Relaxed structures: P-4m2 HgCdTe2(001) [zincblende (100)] on P21/c Ag2SiS3(001)

2 cells of HgCdTe2(001) on 1 of Ag2SiS3(001), with [110] along [100]; the film is strained by +1.4% and +1.1% in the plane and −1.8% along its normal. The learned potential PET-MAD placed the film on the substrate, for up to three pairs of terminations. DFT then relaxed up to 6 Å on each side of the interface, with the rest of the substrate held and the rest of the film rigid, and the same atoms of each slab alone.

The interface (16 Ag, 8 Cd, 8 Hg, 24 S, 8 Si and 16 Te atoms), relaxed in r2SCAN+rVV10:
80
Lattice="6.5875 0 0 0 6.6115 0 0 0 60.48" pbc="T T F"
Ag 4.303 3.221 7.002
S 2.569 4.848 7.136
S 6.163 1.689 7.162
Ag 0.416 3.919 8.003
S 3.099 1.187 8.793
Si 5.276 1.073 8.96
Si 3.235 5.642 8.955
S 5.388 5.536 9.229
Ag 1.721 2.577 10.377
S 5.896 2.011 10.731
S 2.267 4.996 10.711
Ag 0.806 0.223 11.9
Ag 4.195 3.529 11.869
S 2.739 1.676 12.996
S 5.68 5.317 13.048
Ag 3.27 5.88 13.528
S 6.185 2.176 14.488
Si 1.756 2.28 14.748
Si 6.295 4.332 14.785
S 1.866 4.436 15.044
Ag 4.781 0.731 16.005
S 2.371 1.294 16.485
S 5.312 4.935 16.537
Ag 0.658 6.388 17.633
Ag 3.855 3.083 17.664
S 5.789 1.629 18.76
S 2.142 4.6 18.812
Ag 6.32 4.037 19.292
S 2.647 1.13 20.253
Si 4.806 1.026 20.512
Si 2.757 5.585 20.55
S 4.916 5.482 20.809
Ag 1.243 2.574 21.769
S 5.421 2.011 22.249
S 1.774 4.982 22.301
Ag 0.318 0.223 23.428
Ag 3.708 3.529 23.397
S 2.266 1.689 24.554
S 5.19 5.308 24.562
Ag 2.775 5.878 25.031
S 5.727 2.163 26.023
Si 1.293 2.318 26.307
Si 5.785 4.321 26.311
S 1.359 4.475 26.576
Ag 4.248 0.65 27.409
S 1.94 1.379 28.065
S 4.782 4.885 28.053
Ag 0.057 6.478 28.924
Hg 3.277 3.17 29.942
Te 5.164 1.427 30.771
Te 1.552 5.03 30.812
Cd 0.062 3.223 32.411
Cd 3.376 6.529 32.39
Te 1.722 1.569 33.993
Te 4.997 4.869 34.002
Hg 3.357 3.222 35.604
Hg 0.064 6.527 35.604
Te 5.004 1.569 37.219
Te 1.711 4.875 37.219
Cd 0.064 3.222 38.821
Cd 3.357 6.527 38.821
Te 1.711 1.569 40.423
Te 5.004 4.875 40.423
Hg 3.357 3.222 42.038
Hg 0.064 6.527 42.038
Te 5.004 1.569 43.654
Te 1.711 4.875 43.654
Cd 0.064 3.222 45.256
Cd 3.357 6.527 45.256
Te 1.711 1.569 46.858
Te 5.004 4.875 46.858
Hg 3.357 3.222 48.473
Hg 0.064 6.527 48.473
Te 5.015 1.566 50.09
Te 1.707 4.885 50.09
Cd 0.071 3.222 51.694
Cd 3.359 6.533 51.693
Te 1.925 1.784 53.372
Te 4.791 4.663 53.361
Hg 0.061 6.532 53.468

The strained slab of P-4m2 HgCdTe2(001) [zincblende (100)] alone (8 Cd, 8 Hg and 16 Te atoms), relaxed in r2SCAN+rVV10:
32
Lattice="6.5875 0 0 0 6.6115 0 0 0 36" pbc="T T F"
Hg 3.357 3.225 6.571
Te 5.222 1.363 6.668
Te 1.5 5.093 6.679
Cd 0.068 3.224 8.347
Cd 3.367 6.535 8.345
Te 1.724 1.579 9.949
Te 5.004 4.872 9.95
Hg 3.361 3.23 11.565
Hg 0.067 6.535 11.565
Te 5.008 1.577 13.18
Te 1.714 4.883 13.18
Cd 0.067 3.23 14.782
Cd 3.361 6.535 14.782
Te 1.714 1.577 16.384
Te 5.008 4.883 16.384
Hg 3.361 3.23 18
Hg 0.067 6.535 18
Te 5.008 1.577 19.615
Te 1.714 4.883 19.615
Cd 0.067 3.23 21.217
Cd 3.361 6.535 21.217
Te 1.714 1.577 22.819
Te 5.008 4.883 22.819
Hg 3.361 3.23 24.434
Hg 0.067 6.535 24.434
Te 5.018 1.574 26.051
Te 1.71 4.893 26.05
Cd 0.074 3.23 27.655
Cd 3.362 6.541 27.654
Te 1.929 1.792 29.333
Te 4.795 4.671 29.322
Hg 0.064 6.54 29.429

The interface (16 Ag, 8 Cd, 8 Hg, 24 S, 8 Si and 16 Te atoms), relaxed in r2SCAN+rVV10:
80
Lattice="6.5875 0 0 0 6.6115 0 0 0 60.48" pbc="T T F"
Ag 1.052 6.537 7.005
S 6.018 1.668 7.081
S 2.569 4.672 7.225
Ag 0.326 3.821 8.012
S 3.085 1.165 8.787
Si 5.247 1.034 8.922
Si 3.2 5.605 8.992
S 5.347 5.491 9.234
Ag 1.731 2.574 10.377
S 5.893 2.005 10.671
S 2.252 4.991 10.766
Ag 0.806 0.223 11.895
Ag 4.195 3.529 11.864
S 2.739 1.676 12.991
S 5.68 5.317 13.043
Ag 3.27 5.88 13.523
S 6.185 2.176 14.483
Si 1.756 2.28 14.743
Si 6.295 4.332 14.78
S 1.866 4.436 15.04
Ag 4.781 0.731 16
S 2.371 1.294 16.48
S 5.312 4.935 16.532
Ag 0.658 6.388 17.628
Ag 3.855 3.083 17.659
S 5.789 1.629 18.756
S 2.142 4.6 18.807
Ag 6.32 4.037 19.287
S 2.647 1.13 20.248
Si 4.806 1.026 20.507
Si 2.757 5.585 20.545
S 4.916 5.482 20.804
Ag 1.243 2.574 21.764
S 5.421 2.011 22.244
S 1.774 4.982 22.296
Ag 0.318 0.223 23.423
Ag 3.708 3.529 23.392
S 2.243 1.671 24.528
S 5.202 5.325 24.577
Ag 2.782 5.866 25.029
S 5.672 2.207 26.018
Si 1.242 2.265 26.279
Si 5.829 4.362 26.327
S 1.404 4.42 26.572
Ag 4.203 0.691 27.409
S 1.816 1.234 28.004
S 4.904 4.991 28.098
Ag 3.385 3.086 28.921
Hg 0.104 6.351 29.938
Te 4.956 1.631 30.772
Te 1.96 4.619 30.802
Cd 0.159 3.132 32.407
Cd 3.447 6.448 32.386
Te 1.792 1.464 33.996
Te 5.091 4.789 33.99
Hg 3.443 3.125 35.599
Hg 0.149 6.431 35.599
Te 5.089 1.472 37.215
Te 1.796 4.778 37.215
Cd 0.149 3.125 38.817
Cd 3.443 6.431 38.817
Te 1.796 1.472 40.419
Te 5.089 4.778 40.419
Hg 3.443 3.125 42.034
Hg 0.149 6.431 42.034
Te 5.089 1.472 43.65
Te 1.796 4.778 43.65
Cd 0.149 3.125 45.252
Cd 3.443 6.431 45.252
Te 1.796 1.472 46.853
Te 5.089 4.778 46.853
Hg 3.443 3.125 48.469
Hg 0.149 6.431 48.469
Te 5.086 1.483 50.085
Te 1.806 4.775 50.086
Cd 0.15 3.131 51.689
Cd 3.449 6.432 51.69
Te 1.583 1.261 53.357
Te 5.304 4.993 53.368
Hg 3.439 3.13 53.464
